Relaxed structures from a DFT study of the gas-phase ligand exchange Mo(CH2CHCH2)Cp(CO)2 + SiH2Cl2 → MoCpCl(CO)2 + SiH2ClCH2CHCH2

They can include metastable forms and fragments. Learned potentials proposed many of the starting structures.

The products' complex (10 C, 2 Cl, 12 H, 1 Mo, 2 O and 1 Si atoms, singlet), relaxed in ωB97X-D3(BJ):
28
pbc="F F F"
Mo 0.425 0.463 0.717
C -1.494 0.235 -2.06
H -2.262 0.533 -1.331
H -1.179 1.138 -2.607
C -0.317 -0.425 -1.388
H 0.535 -0.536 -2.063
C -0.391 -1.36 -0.342
H -1.36 -1.597 0.106
H 0.373 -2.14 -0.291
C 0.913 1.242 2.823
H 0.649 2.247 3.147
C 0.143 0.066 3.042
H -0.848 0.04 3.491
C 0.819 -1.043 2.487
H 0.469 -2.074 2.492
C 2.043 -0.567 1.926
H 2.82 -1.185 1.478
C 2.11 0.852 2.149
H 2.949 1.502 1.902
C 0.183 2.318 -0.011
O 0.063 3.389 -0.387
C 1.94 0.478 -0.574
O 2.833 0.535 -1.293
Cl -2.008 0.831 1.068
Si -2.302 -0.939 -3.261
H -2.812 -2.143 -2.566
H -3.392 -0.278 -4.015
Cl -0.902 -1.581 -4.638
